Relaxed surfaces of TaAg3Te4 (P-43m)

Miller indices refer to the conventional cell with roughly a = 6.5 Å. A slab's termination, or an adsorbate's site, needn't be the most stable one. Unless it was free, the lattice is the bulk crystal's, which may come from another functional.

A (100) slab (18 Ag, 6 Ta and 24 Te atoms), relaxed in r2SCAN+rVV10 with the first 18 atoms held:
48
Lattice="8.9843 0 0 0 8.9843 0 0 0 33.9586" pbc="T T F"
Ag 0 0 13.803
Ag 4.492 4.492 13.803
Te 0 2.203 15.422
Te 4.492 2.29 15.422
Te 4.492 6.695 15.422
Te 0 6.782 15.422
Ta 0 0 16.979
Ag 2.246 2.246 16.979
Ag 6.738 2.246 16.979
Ta 4.492 4.492 16.979
Ag 2.246 6.738 16.979
Ag 6.738 6.738 16.979
Te 2.203 0 18.537
Te 6.782 0 18.537
Te 2.29 4.492 18.537
Te 6.695 4.492 18.537
Ag 0 0 20.156
Ag 4.492 4.492 20.156
Ag 0 0 7.741
Te 4.492 2.447 8.95
Te 4.492 6.537 8.95
Te 0 2.259 9.126
Te 0 6.725 9.126
Ag 2.33 2.225 10.611
Ag 6.654 2.225 10.611
Ta 4.492 4.492 10.621
Ag 2.33 6.759 10.611
Ag 6.654 6.759 10.611
Ta 0 0 10.672
Te 2.207 0 12.193
Te 6.778 0 12.193
Te 2.274 4.492 12.18
Te 6.71 4.492 12.18
Te 0 2.218 21.779
Te 4.492 2.285 21.766
Te 4.492 6.699 21.766
Te 0 6.766 21.779
Ta 0 0 23.337
Ag 2.267 2.162 23.348
Ag 6.717 2.162 23.348
Ta 4.492 4.492 23.287
Ag 2.267 6.822 23.348
Ag 6.717 6.822 23.348
Te 2.233 4.492 24.833
Te 6.751 4.492 24.833
Te 2.045 0 25.008
Te 6.94 0 25.008
Ag 4.492 4.492 26.218
